Relaxed structures from a DFT study of the gas-phase reaction Si(CH3)2(N(CH3)2)2 + Si(NH2)4 → Si(CH3)2(N(CH3)2)(NHSi(NH2)3) + HN(CH3)2; second reactant: a molecular model of an amino group, surface modeled: silicon nitride

They can include metastable forms and fragments. Learned potentials proposed many of the starting structures.

A free molecule (4 C, 19 H, 5 N and 2 Si atoms, singlet), relaxed in ωB97X-D3(BJ):
30
pbc="F F F"
C -1.063 2.632 0.527
H -2.031 2.179 0.783
H -0.696 3.162 1.424
H -1.24 3.398 -0.256
N -0.116 1.613 0.115
C 1.204 2.155 -0.156
H 1.619 2.644 0.745
H 1.198 2.91 -0.969
H 1.89 1.346 -0.445
Si -0.628 0.232 -0.816
C -0.707 0.623 -2.647
H -1.041 -0.249 -3.233
H -1.417 1.445 -2.837
H 0.276 0.936 -3.035
C -2.315 -0.288 -0.21
H -3.1 0.447 -0.448
H -2.587 -1.238 -0.698
H -2.305 -0.458 0.878
N 0.551 -1.01 -0.62
H 0.986 -1.348 -1.466
Si 0.986 -1.848 0.823
N 0.398 -0.821 2.061
H 0.446 -1.079 3.032
H 0.342 0.175 1.903
N 2.658 -2.212 0.615
H 3.282 -1.497 0.274
H 3.121 -2.805 1.287
N 0.32 -3.387 1.198
H 0.616 -4.204 0.689
H -0.645 -3.453 1.482
